Relaxed structures from a DFT study of S on Mo's site in free-standing monolayer MoS2 (2H) under 2% biaxial tension

They can include metastable forms and reference structures, such as a clean host or a free molecule. Learned potentials proposed many of the starting structures, and made any amorphous part.

A slab (Mo35S73, charge +2, net moment 2 μB), relaxed in r2SCAN+rVV10:
108
Lattice="19.4144 0 0 -9.7072 16.8134 0 0 0 19" pbc="T T F"
S 6.4 13.012 7.944
S 4.763 15.849 7.944
S 3.293 1.901 7.951
S 6.504 1.884 7.96
S 9.715 1.877 7.959
S 12.934 1.877 7.962
S 16.179 1.859 7.978
S -0.023 1.998 7.966
S -1.621 4.738 7.956
S 1.65 4.711 7.956
S 4.884 4.69 7.96
S 8.109 4.681 7.959
S 11.332 4.677 7.961
S 14.557 4.676 7.962
S -3.239 7.486 7.96
S 0.006 7.489 7.96
S 3.245 7.48 7.958
S 6.484 7.474 7.959
S 9.716 7.474 7.961
S 12.947 7.474 7.959
S -4.844 10.265 7.96
S -1.617 10.275 7.959
S 1.61 10.27 7.959
S 4.837 10.251 7.958
S 8.092 10.262 7.962
S 11.329 10.267 7.962
S -6.415 13.04 7.955
S -3.218 13.073 7.96
S -0.007 13.072 7.959
S 3.203 13.058 7.959
S 9.7 13.079 7.978
S -7.987 15.793 7.966
S -4.801 15.886 7.955
S -1.607 15.883 7.958
S 1.59 15.876 7.958
S 7.992 15.822 8.114
Mo 3.325 0.008 9.5
Mo 6.5 0.011 9.5
Mo 9.703 0.007 9.5
Mo 12.899 0.001 9.5
S 0.735 0.419 9.502
Mo 4.899 2.827 9.5
Mo 8.11 2.816 9.5
Mo 11.326 2.809 9.5
Mo 14.557 2.807 9.5
Mo -1.626 2.9 9.5
Mo 1.669 2.874 9.501
Mo -3.245 5.628 9.501
Mo 0.017 5.63 9.501
Mo 3.26 5.623 9.5
Mo 6.494 5.614 9.5
Mo 9.719 5.61 9.5
Mo 12.946 5.612 9.5
Mo -4.852 8.407 9.5
Mo -1.618 8.414 9.5
Mo 1.623 8.41 9.5
Mo 4.858 8.398 9.5
Mo 8.096 8.402 9.5
Mo 11.333 8.404 9.5
Mo -6.455 11.189 9.501
Mo -3.23 11.205 9.5
Mo -0.004 11.206 9.5
Mo 3.222 11.193 9.5
Mo 6.45 11.17 9.5
Mo 9.709 11.201 9.5
Mo 7.979 13.902 9.5
Mo -8.009 13.951 9.501
Mo -4.823 14.013 9.5
Mo -1.612 14.014 9.5
Mo 1.598 14.006 9.5
Mo 4.811 13.985 9.5
Mo 6.324 16.771 9.5
S 7.992 15.822 10.885
S 3.294 1.901 11.05
S 6.505 1.884 11.04
S 9.715 1.877 11.041
S 12.934 1.876 11.038
S 16.178 1.859 11.022
S -0.023 1.998 11.036
S -1.621 4.738 11.045
S 1.65 4.712 11.046
S 4.884 4.69 11.04
S 8.109 4.681 11.041
S 11.331 4.676 11.039
S 14.556 4.676 11.039
S -3.239 7.486 11.041
S 0.006 7.489 11.041
S 3.245 7.48 11.042
S 6.484 7.474 11.041
S 9.716 7.474 11.039
S 12.946 7.474 11.042
S -4.844 10.265 11.042
S -1.617 10.275 11.041
S 1.61 10.27 11.042
S 4.837 10.252 11.042
S 8.092 10.262 11.038
S 11.328 10.267 11.039
S -6.415 13.04 11.046
S -3.218 13.074 11.041
S -0.007 13.072 11.042
S 3.203 13.058 11.041
S 9.699 13.079 11.022
S -7.986 15.793 11.035
S -4.801 15.886 11.046
S -1.606 15.883 11.042
S 1.59 15.876 11.042
S 6.4 13.013 11.056
S 4.763 15.849 11.055

A slab (Mo35S73, charge +2), relaxed in r2SCAN+rVV10:
108
Lattice="19.4144 0 0 -9.7072 16.8134 0 0 0 19" pbc="T T F"
S 3.299 1.899 7.947
S 16.202 1.858 7.945
S -0.005 1.997 7.946
S -1.612 4.744 7.932
S 1.658 4.703 7.947
S 0.005 7.49 7.95
S 3.245 7.478 7.946
S 4.836 10.256 7.948
S 4.721 15.835 7.948
S 6.512 1.885 7.963
S 9.722 1.875 7.967
S 12.937 1.866 7.96
S 4.892 4.69 7.955
S 8.118 4.682 7.958
S 11.336 4.675 7.962
S 14.558 4.67 7.95
S -3.243 7.487 7.953
S 6.492 7.478 7.952
S 9.725 7.481 7.962
S 12.946 7.479 7.958
S -4.852 10.272 7.968
S -1.624 10.277 7.958
S 1.603 10.27 7.953
S 8.107 10.279 7.958
S 11.32 10.285 7.977
S -6.416 13.048 7.974
S 6.418 13.046 7.96
S -3.223 13.077 7.97
S -0.014 13.074 7.964
S 3.191 13.055 7.954
S 9.693 13.126 8.028
S -7.996 15.785 7.973
S 7.882 15.813 7.972
S -4.804 15.889 7.966
S -1.605 15.885 7.967
S 1.588 15.876 7.97
Mo 6.365 16.722 9.426
Mo 3.318 0.019 9.505
Mo 6.503 0.015 9.507
Mo 9.704 0.007 9.512
Mo 12.9 0.003 9.514
S 0.703 0.401 9.503
Mo 4.902 2.829 9.499
Mo 8.116 2.82 9.504
Mo 11.337 2.808 9.504
Mo 14.569 2.791 9.481
Mo -1.612 2.905 9.473
Mo 1.675 2.862 9.494
Mo -3.239 5.62 9.485
Mo 0.021 5.627 9.486
Mo 3.264 5.623 9.492
Mo 6.501 5.618 9.494
Mo 9.724 5.614 9.499
Mo 12.952 5.611 9.495
Mo -4.853 8.407 9.5
Mo -1.619 8.411 9.494
Mo 1.623 8.407 9.49
Mo 4.858 8.399 9.486
Mo 8.1 8.413 9.495
Mo 11.337 8.41 9.505
Mo -6.459 11.197 9.516
Mo -3.232 11.205 9.506
Mo -0.009 11.203 9.5
Mo 3.215 11.192 9.494
Mo 6.453 11.168 9.485
Mo 9.702 11.221 9.519
Mo -7.998 13.962 9.527
Mo -4.824 14.019 9.514
Mo -1.615 14.015 9.509
Mo 1.594 14.001 9.505
Mo 4.79 13.974 9.5
Mo 7.958 13.964 9.574
S 16.216 1.83 10.971
S 6.508 1.891 11.043
S 9.723 1.883 11.047
S 12.956 1.88 11.041
S -0.033 1.997 11.029
S -1.615 4.733 11.027
S 1.652 4.707 11.032
S 4.889 4.696 11.035
S 8.114 4.688 11.04
S 11.341 4.68 11.038
S 14.568 4.66 11.023
S -3.237 7.475 11.032
S 0.007 7.484 11.03
S 3.247 7.48 11.031
S 6.485 7.48 11.031
S 9.717 7.479 11.037
S 12.951 7.471 11.042
S 4.836 10.249 11.028
S -4.843 10.261 11.048
S -1.618 10.268 11.042
S 1.609 10.264 11.035
S 8.084 10.269 11.04
S 11.323 10.272 11.05
S 3.195 13.048 11.045
S -3.217 13.073 11.05
S -0.011 13.066 11.046
S 7.929 15.733 11.027
S 4.799 15.848 11.041
S 3.295 1.907 11.051
S -6.405 13.046 11.068
S 6.367 12.983 11.05
S 9.71 13.1 11.056
S -7.984 15.815 11.052
S -4.804 15.898 11.053
S -1.607 15.885 11.052
S 1.593 15.873 11.051

A slab (Mo35S73, charge +2, net moment 2 μB), relaxed in r2SCAN+rVV10:
108
Lattice="19.4144 0 0 -9.7072 16.8134 0 0 0 19" pbc="T T F"
S -1.655 4.769 7.927
S 1.655 4.769 7.926
S 9.707 12.993 7.948
S -7.953 15.802 7.949
S 3.285 1.883 7.964
S 6.497 1.87 7.959
S 9.708 1.863 7.958
S 12.918 1.869 7.96
S 16.13 1.881 7.965
S 4.877 4.692 7.964
S 8.097 4.665 7.959
S 11.318 4.665 7.96
S 14.538 4.691 7.965
S -3.252 7.51 7.954
S 0 7.497 7.969
S 3.252 7.51 7.954
S 6.478 7.467 7.957
S 9.707 7.452 7.957
S 12.936 7.467 7.957
S 8.086 10.235 7.957
S 11.329 10.234 7.957
S -4.848 10.264 7.956
S -1.616 10.283 7.958
S 1.616 10.283 7.958
S 4.848 10.265 7.955
S -6.443 13.016 7.953
S 6.443 13.017 7.953
S -3.223 13.065 7.959
S 0 13.076 7.959
S 3.223 13.065 7.959
S 7.955 15.802 7.95
S -4.799 15.853 7.956
S -1.604 15.874 7.958
S 1.605 15.874 7.958
S 4.799 15.853 7.958
S 0 1.794 8.456
Mo 4.89 2.813 9.499
Mo 8.102 2.799 9.499
Mo 11.313 2.799 9.5
Mo 14.526 2.812 9.501
Mo 1.779 3.008 9.5
Mo 17.636 3.008 9.501
Mo 0 5.623 9.5
Mo 6.487 5.61 9.499
Mo 9.707 5.595 9.499
Mo 12.928 5.609 9.5
Mo -3.262 5.662 9.5
Mo 3.262 5.662 9.499
Mo -1.629 8.427 9.5
Mo 1.628 8.427 9.499
Mo 4.864 8.412 9.499
Mo 8.092 8.383 9.499
Mo 11.322 8.383 9.499
Mo 14.551 8.412 9.499
Mo 9.707 11.148 9.498
Mo -3.233 11.203 9.499
Mo 0 11.212 9.5
Mo 3.233 11.203 9.499
Mo 6.463 11.171 9.499
Mo 12.952 11.171 9.499
Mo 8.042 13.906 9.499
Mo 11.373 13.906 9.499
Mo -4.839 13.983 9.499
Mo -1.612 14.008 9.5
Mo 1.612 14.008 9.5
Mo 4.839 13.983 9.5
S 9.71 15.877 9.502
Mo -6.375 16.793 9.499
Mo -3.207 16.809 9.5
Mo 0 16.81 9.5
Mo 3.207 16.809 9.5
Mo 6.378 16.792 9.501
S 0 1.795 10.546
S 3.286 1.882 11.035
S 6.497 1.87 11.04
S 9.707 1.863 11.042
S 12.917 1.869 11.041
S 16.13 1.881 11.037
S 4.878 4.692 11.034
S 8.097 4.666 11.039
S 11.318 4.666 11.04
S 14.537 4.692 11.035
S -3.252 7.511 11.045
S 0 7.497 11.03
S 3.252 7.511 11.045
S 6.479 7.467 11.041
S 9.707 7.452 11.04
S 12.936 7.467 11.041
S 8.086 10.235 11.04
S 11.329 10.235 11.04
S -4.848 10.265 11.043
S -1.616 10.283 11.041
S 1.616 10.283 11.041
S 4.848 10.265 11.043
S -6.443 13.016 11.045
S 6.443 13.016 11.045
S 9.707 12.992 11.05
S -3.224 13.065 11.04
S 0 13.076 11.04
S 3.223 13.065 11.04
S -7.954 15.802 11.049
S -4.799 15.853 11.043
S -1.604 15.874 11.042
S 1.604 15.874 11.042
S 4.799 15.852 11.043
S -1.655 4.77 11.074
S 1.655 4.77 11.073
S 7.956 15.801 11.051

A slab (Mo35S73), relaxed in r2SCAN+rVV10:
108
Lattice="19.4144 0 0 -9.7072 16.8134 0 0 0 19" pbc="T T F"
S 16.194 1.841 7.983
S 3.272 1.888 7.961
S 6.496 1.879 7.963
S 9.72 1.873 7.963
S 12.947 1.866 7.965
S -0.028 1.996 7.967
S -1.625 4.734 7.962
S 1.638 4.719 7.956
S 4.876 4.685 7.963
S 8.106 4.679 7.963
S 11.334 4.674 7.963
S 14.565 4.67 7.966
S -3.239 7.489 7.958
S 0.003 7.494 7.959
S 3.241 7.482 7.961
S 6.482 7.48 7.963
S 9.715 7.478 7.963
S 12.945 7.473 7.964
S -4.84 10.263 7.959
S -1.618 10.274 7.96
S 1.607 10.272 7.959
S 4.835 10.259 7.959
S 8.09 10.279 7.965
S 11.328 10.278 7.966
S -6.419 13.038 7.962
S 6.409 13.03 7.962
S -3.216 13.068 7.959
S -0.008 13.069 7.959
S 3.2 13.056 7.957
S 9.692 13.103 7.983
S -7.992 15.79 7.967
S 4.782 15.848 7.962
S 7.945 15.795 7.969
S -4.802 15.871 7.956
S -1.607 15.878 7.961
S 1.595 15.87 7.959
Mo 6.497 0.004 9.5
Mo 9.705 0 9.5
S 0.729 0.419 9.5
Mo 4.886 2.82 9.5
Mo 8.108 2.811 9.5
Mo 11.334 2.806 9.5
Mo 14.57 2.795 9.5
Mo -1.633 2.882 9.5
Mo 1.638 2.885 9.5
Mo -3.244 5.637 9.5
Mo 0.011 5.641 9.5
Mo 3.253 5.624 9.5
Mo 6.489 5.615 9.5
Mo 9.719 5.611 9.5
Mo 12.949 5.606 9.5
Mo -4.849 8.409 9.5
Mo -1.619 8.415 9.5
Mo 1.618 8.414 9.5
Mo 4.853 8.404 9.5
Mo 8.098 8.412 9.5
Mo 11.33 8.41 9.5
Mo -6.447 11.184 9.5
Mo -3.229 11.203 9.5
Mo -0.006 11.205 9.5
Mo 3.216 11.196 9.5
Mo 6.443 11.178 9.5
Mo 9.706 11.219 9.5
Mo -8.028 13.957 9.5
Mo -4.816 14.002 9.5
Mo -1.611 14.007 9.5
Mo 1.597 14 9.5
Mo 4.798 13.979 9.5
Mo 8.001 13.996 9.5
Mo 6.415 16.743 9.5
Mo -6.39 16.789 9.5
Mo 3.195 16.804 9.5
S 16.194 1.841 11.017
S 3.272 1.888 11.039
S 6.496 1.88 11.037
S 9.72 1.873 11.036
S 12.947 1.866 11.035
S -0.028 1.997 11.033
S -1.625 4.734 11.037
S 1.638 4.719 11.044
S 4.876 4.685 11.036
S 8.106 4.679 11.037
S 11.334 4.674 11.037
S 14.565 4.67 11.034
S -3.239 7.489 11.042
S 0.003 7.493 11.041
S 3.241 7.482 11.039
S 6.482 7.48 11.036
S 9.715 7.478 11.037
S 12.945 7.473 11.036
S -4.84 10.263 11.042
S -1.618 10.274 11.04
S 1.607 10.272 11.041
S 4.835 10.259 11.041
S 8.09 10.279 11.035
S 11.328 10.278 11.034
S -6.419 13.038 11.038
S 6.409 13.03 11.038
S -3.216 13.068 11.041
S -0.007 13.069 11.041
S 3.2 13.056 11.043
S 9.692 13.103 11.017
S -7.992 15.79 11.033
S 4.782 15.848 11.038
S 7.946 15.796 11.03
S -4.802 15.872 11.044
S -1.607 15.878 11.039
S 1.595 15.87 11.041

A slab (Mo35S73, net moment 2 μB), relaxed in r2SCAN+rVV10:
108
Lattice="19.4144 0 0 -9.7072 16.8134 0 0 0 19" pbc="T T F"
S -0.006 1.98 7.943
S -7.996 15.816 7.943
S 7.91 15.774 7.934
S 16.205 1.832 7.989
S 3.276 1.892 7.959
S 6.498 1.882 7.964
S 9.721 1.875 7.964
S 12.951 1.867 7.964
S -1.613 4.727 7.954
S 1.641 4.706 7.967
S 4.879 4.686 7.965
S 8.109 4.681 7.963
S 11.339 4.675 7.964
S 14.571 4.665 7.968
S -3.237 7.483 7.963
S 0.003 7.488 7.963
S 3.24 7.478 7.963
S 6.484 7.48 7.964
S 9.719 7.481 7.964
S 12.949 7.475 7.964
S -4.845 10.267 7.962
S -1.621 10.272 7.961
S 1.604 10.268 7.961
S 4.833 10.256 7.96
S 8.092 10.28 7.964
S 11.326 10.284 7.967
S 6.402 13.026 7.962
S -6.419 13.051 7.951
S -3.22 13.071 7.961
S -0.013 13.068 7.96
S 3.193 13.052 7.956
S 9.689 13.115 7.988
S 4.777 15.844 7.962
S -4.811 15.881 7.964
S -1.61 15.88 7.961
S 1.592 15.87 7.959
Mo 3.304 -0.001 9.502
Mo 6.497 0.009 9.501
Mo 9.703 0.002 9.5
S 0.686 0.39 9.509
Mo 4.888 2.822 9.503
Mo 8.11 2.814 9.501
Mo 11.337 2.806 9.5
Mo 14.573 2.792 9.501
Mo -1.62 2.895 9.503
Mo 1.652 2.861 9.504
Mo -3.234 5.624 9.503
Mo 0.013 5.633 9.504
Mo 3.257 5.621 9.503
Mo 6.492 5.616 9.501
Mo 9.723 5.612 9.5
Mo 12.954 5.607 9.501
Mo -4.849 8.409 9.502
Mo -1.619 8.412 9.502
Mo 1.618 8.41 9.502
Mo 4.853 8.401 9.501
Mo 8.099 8.414 9.5
Mo 11.333 8.414 9.5
Mo -6.453 11.2 9.501
Mo -3.231 11.205 9.501
Mo -0.01 11.203 9.501
Mo 3.212 11.193 9.5
Mo 6.443 11.175 9.499
Mo 9.704 11.222 9.5
Mo -8.008 13.958 9.501
Mo -4.822 14.007 9.501
Mo -1.615 14.009 9.5
Mo 1.593 13.999 9.499
Mo 4.791 13.974 9.499
Mo 7.984 13.989 9.5
Mo 6.402 16.733 9.499
Mo 3.194 16.804 9.499
S 16.203 1.831 11.014
S 3.279 1.892 11.048
S 6.5 1.882 11.039
S 9.721 1.874 11.037
S 12.95 1.866 11.036
S 1.641 4.706 11.042
S 4.88 4.687 11.04
S 8.11 4.681 11.038
S 11.338 4.675 11.036
S 14.57 4.665 11.035
S -3.238 7.483 11.041
S 0.003 7.49 11.043
S 3.241 7.48 11.042
S 6.485 7.481 11.037
S 9.718 7.481 11.036
S 12.948 7.475 11.038
S -4.845 10.267 11.04
S -1.621 10.273 11.041
S 1.604 10.27 11.041
S 4.833 10.257 11.04
S 8.092 10.28 11.036
S 11.325 10.284 11.034
S 6.402 13.026 11.037
S -3.219 13.071 11.041
S -0.012 13.069 11.04
S 3.194 13.053 11.043
S 9.688 13.114 11.013
S 4.777 15.843 11.037
S -4.81 15.88 11.04
S -1.609 15.88 11.04
S 1.593 15.87 11.039
S -0.006 1.977 11.065
S -1.614 4.727 11.053
S -6.419 13.051 11.053
S -7.998 15.817 11.062
S 7.91 15.773 11.066

A slab (Mo35S73, charge +1, net moment 1 μB), relaxed in r2SCAN+rVV10:
108
Lattice="19.4144 0 0 -9.7072 16.8134 0 0 0 19" pbc="T T F"
S 7.908 15.774 7.949
S 16.208 1.841 7.988
S 3.287 1.898 7.956
S 6.505 1.885 7.965
S 9.724 1.877 7.965
S 12.95 1.869 7.964
S -0.018 1.996 7.964
S -1.618 4.736 7.96
S 1.648 4.709 7.962
S 4.885 4.69 7.965
S 8.113 4.683 7.964
S 11.339 4.676 7.965
S 14.567 4.666 7.968
S -3.239 7.485 7.963
S 0.005 7.489 7.963
S 3.244 7.48 7.962
S 6.487 7.481 7.965
S 9.72 7.48 7.965
S 12.948 7.474 7.964
S -4.845 10.266 7.963
S -1.621 10.273 7.962
S 1.605 10.268 7.962
S 4.834 10.255 7.961
S 8.094 10.278 7.963
S 11.325 10.28 7.967
S -6.417 13.045 7.959
S 6.399 13.021 7.961
S -3.22 13.074 7.963
S -0.012 13.07 7.962
S 3.193 13.052 7.957
S 9.697 13.112 7.988
S -7.994 15.802 7.968
S 4.768 15.843 7.962
S -4.805 15.886 7.961
S -1.607 15.883 7.962
S 1.592 15.872 7.962
Mo 3.317 0.007 9.504
Mo 6.5 0.012 9.503
Mo 9.704 0.004 9.503
S 0.699 0.4 9.509
Mo 4.896 2.826 9.503
Mo 8.114 2.817 9.503
Mo 11.339 2.808 9.503
Mo 14.573 2.792 9.502
Mo -1.616 2.896 9.503
Mo 1.663 2.868 9.503
Mo -3.24 5.627 9.503
Mo 0.017 5.632 9.504
Mo 3.26 5.623 9.503
Mo 6.497 5.618 9.503
Mo 9.724 5.613 9.503
Mo 12.953 5.608 9.503
Mo -4.851 8.408 9.503
Mo -1.619 8.412 9.503
Mo 1.621 8.409 9.503
Mo 4.856 8.401 9.502
Mo 8.101 8.414 9.502
Mo 11.334 8.411 9.502
Mo -6.454 11.194 9.503
Mo -3.232 11.205 9.503
Mo -0.009 11.204 9.502
Mo 3.214 11.193 9.502
Mo 6.447 11.173 9.501
Mo 9.704 11.222 9.502
Mo -8.01 13.962 9.503
Mo -4.823 14.013 9.503
Mo -1.615 14.012 9.503
Mo 1.594 14 9.502
Mo 4.79 13.974 9.501
Mo 7.977 13.991 9.503
Mo 6.4 16.723 9.499
Mo 3.193 16.809 9.502
S 16.208 1.839 11.014
S 6.505 1.885 11.041
S 9.724 1.877 11.04
S 12.95 1.869 11.04
S -0.018 1.994 11.044
S -1.618 4.736 11.047
S 1.648 4.709 11.046
S 4.886 4.69 11.042
S 8.113 4.683 11.042
S 11.339 4.676 11.04
S 14.566 4.665 11.038
S -3.239 7.485 11.043
S 0.005 7.489 11.043
S 3.244 7.48 11.044
S 6.488 7.482 11.04
S 9.719 7.48 11.04
S 12.947 7.474 11.041
S -4.845 10.266 11.043
S -1.621 10.274 11.043
S 1.606 10.269 11.043
S 4.835 10.256 11.042
S 8.093 10.279 11.04
S 11.324 10.28 11.037
S -6.417 13.045 11.048
S 6.398 13.02 11.041
S -3.22 13.074 11.043
S -0.012 13.07 11.043
S 3.194 13.052 11.046
S 9.696 13.111 11.016
S -7.995 15.804 11.04
S 4.771 15.843 11.041
S -4.805 15.886 11.046
S -1.607 15.883 11.044
S 1.593 15.872 11.043
S 3.288 1.899 11.051
S 7.911 15.772 11.051

A slab (Mo35S73, charge +1, net moment 1 μB), relaxed in r2SCAN+rVV10:
108
Lattice="19.4144 0 0 -9.7072 16.8134 0 0 0 19" pbc="T T F"
S 3.279 1.892 7.958
S 6.497 1.88 7.962
S 9.714 1.874 7.962
S 12.934 1.873 7.966
S 16.173 1.865 7.975
S -0.031 2.004 7.968
S -1.628 4.739 7.962
S 1.641 4.719 7.954
S 4.877 4.686 7.961
S 8.104 4.678 7.962
S 11.33 4.675 7.963
S 14.558 4.679 7.965
S -3.239 7.491 7.96
S 0.004 7.494 7.96
S 3.241 7.481 7.96
S 6.48 7.474 7.962
S 9.714 7.472 7.963
S 12.945 7.473 7.964
S -4.839 10.262 7.96
S -1.615 10.277 7.962
S 1.611 10.274 7.96
S 4.836 10.254 7.958
S 8.088 10.263 7.966
S 11.332 10.266 7.966
S -6.419 13.033 7.964
S 6.409 13.02 7.951
S -3.216 13.071 7.962
S -0.005 13.073 7.961
S 3.205 13.06 7.96
S 9.702 13.069 7.975
S -7.988 15.784 7.973
S -4.799 15.874 7.955
S -1.607 15.88 7.961
S 1.592 15.875 7.959
S 4.774 15.853 7.95
S 8.013 15.834 8.118
Mo 6.497 0.006 9.501
Mo 9.703 0.004 9.501
S 0.75 0.43 9.504
Mo 4.89 2.823 9.5
Mo 8.105 2.811 9.501
Mo 11.325 2.809 9.501
Mo 14.557 2.807 9.501
Mo -1.638 2.889 9.501
Mo 1.649 2.885 9.499
Mo -3.247 5.639 9.502
Mo 0.013 5.639 9.501
Mo 3.254 5.623 9.5
Mo 6.487 5.613 9.5
Mo 9.716 5.609 9.501
Mo 12.944 5.608 9.502
Mo -4.85 8.408 9.502
Mo -1.617 8.416 9.502
Mo 1.621 8.414 9.501
Mo 4.855 8.4 9.501
Mo 8.095 8.401 9.501
Mo 11.329 8.403 9.502
Mo -6.447 11.18 9.503
Mo -3.228 11.205 9.502
Mo -0.002 11.208 9.502
Mo 3.222 11.196 9.501
Mo 6.445 11.172 9.501
Mo 9.71 11.2 9.501
Mo -8.027 13.946 9.502
Mo 8.007 13.915 9.499
Mo -4.819 14.005 9.502
Mo -1.61 14.011 9.502
Mo 1.6 14.006 9.501
Mo 4.811 13.986 9.5
Mo -6.381 16.798 9.501
Mo 3.193 16.809 9.501
Mo 6.349 16.786 9.499
S 8.019 15.837 10.872
S 3.279 1.894 11.041
S 6.496 1.881 11.039
S 9.713 1.875 11.04
S 12.934 1.872 11.036
S 16.174 1.864 11.026
S -0.029 2.002 11.033
S -1.627 4.738 11.04
S 1.641 4.718 11.046
S 4.876 4.686 11.039
S 8.103 4.678 11.039
S 11.329 4.675 11.04
S 14.558 4.678 11.038
S -3.238 7.491 11.044
S 0.005 7.493 11.042
S 3.242 7.481 11.041
S 6.48 7.474 11.039
S 9.713 7.472 11.04
S 12.945 7.472 11.04
S -4.839 10.262 11.045
S -1.615 10.276 11.042
S 1.612 10.273 11.042
S 4.836 10.254 11.043
S 8.087 10.263 11.036
S 11.331 10.266 11.038
S -6.419 13.034 11.041
S 6.41 13.021 11.049
S -3.216 13.071 11.043
S -0.004 13.073 11.043
S 3.206 13.06 11.042
S 9.7 13.069 11.027
S -7.989 15.787 11.031
S -4.799 15.874 11.048
S -1.607 15.881 11.042
S 1.593 15.875 11.044
S 4.776 15.853 11.05

A slab (Mo35S73, charge +1, net moment 3 μB), relaxed in r2SCAN+rVV10:
108
Lattice="19.4144 0 0 -9.7072 16.8134 0 0 0 19" pbc="T T F"
S -0.012 1.998 7.939
S 6.406 13.023 7.941
S -7.982 15.805 7.943
S 4.775 15.849 7.941
S 3.285 1.895 7.953
S 6.5 1.882 7.96
S 9.714 1.875 7.96
S 12.934 1.872 7.964
S 16.172 1.861 7.978
S -1.619 4.727 7.954
S 1.645 4.709 7.96
S 4.88 4.687 7.96
S 8.106 4.68 7.961
S 11.332 4.676 7.962
S 14.559 4.678 7.963
S -3.237 7.484 7.961
S 0.005 7.488 7.96
S 3.242 7.479 7.96
S 6.481 7.474 7.961
S 9.716 7.475 7.962
S 12.947 7.475 7.962
S -4.844 10.267 7.961
S -1.617 10.274 7.96
S 1.61 10.27 7.959
S 4.837 10.254 7.958
S 8.089 10.264 7.964
S 11.331 10.269 7.963
S -6.423 13.048 7.953
S -3.219 13.072 7.96
S -0.007 13.071 7.959
S 3.206 13.059 7.96
S 9.698 13.074 7.977
S -4.804 15.881 7.959
S -1.607 15.88 7.959
S 1.593 15.874 7.958
S 8.007 15.831 8.098
Mo 3.317 0.002 9.499
Mo 6.501 0.009 9.5
Mo 9.704 0.004 9.499
S 0.721 0.414 9.507
Mo 4.892 2.824 9.499
Mo 8.107 2.813 9.5
Mo 11.325 2.808 9.499
Mo 14.554 2.809 9.5
Mo -1.636 2.891 9.5
Mo 1.659 2.867 9.499
Mo -3.24 5.627 9.501
Mo 0.014 5.63 9.5
Mo 3.259 5.623 9.5
Mo 6.49 5.613 9.5
Mo 9.718 5.61 9.5
Mo 12.947 5.61 9.5
Mo -4.85 8.409 9.501
Mo -1.617 8.412 9.501
Mo 1.621 8.41 9.5
Mo 4.856 8.4 9.5
Mo 8.095 8.403 9.5
Mo 11.333 8.406 9.5
Mo -6.454 11.194 9.501
Mo -3.23 11.206 9.5
Mo -0.004 11.206 9.5
Mo 3.222 11.193 9.499
Mo 6.447 11.177 9.499
Mo 9.71 11.198 9.5
Mo -8.021 13.949 9.5
Mo 7.99 13.902 9.498
Mo -4.824 14.009 9.5
Mo -1.612 14.011 9.5
Mo 1.598 14.006 9.499
Mo 4.815 13.988 9.499
Mo 3.196 16.807 9.499
Mo 6.327 16.782 9.498
S 8.008 15.831 10.897
S 3.285 1.896 11.046
S 6.5 1.882 11.039
S 9.714 1.875 11.039
S 12.934 1.871 11.035
S 16.172 1.86 11.021
S -1.618 4.726 11.047
S 1.645 4.708 11.04
S 4.88 4.686 11.039
S 8.106 4.679 11.039
S 11.331 4.676 11.037
S 14.559 4.677 11.038
S -3.237 7.485 11.041
S 0.005 7.488 11.041
S 3.243 7.479 11.041
S 6.481 7.474 11.039
S 9.716 7.475 11.037
S 12.947 7.475 11.039
S -4.844 10.267 11.041
S -1.617 10.275 11.04
S 1.61 10.271 11.04
S 4.837 10.255 11.041
S 8.088 10.264 11.035
S 11.33 10.269 11.037
S -6.424 13.049 11.048
S -3.219 13.073 11.04
S -0.006 13.071 11.04
S 3.206 13.059 11.037
S 9.697 13.075 11.021
S -4.804 15.882 11.041
S -1.607 15.881 11.04
S 1.593 15.874 11.04
S -0.01 1.994 11.061
S 6.407 13.023 11.056
S -7.985 15.81 11.058
S 4.776 15.849 11.056
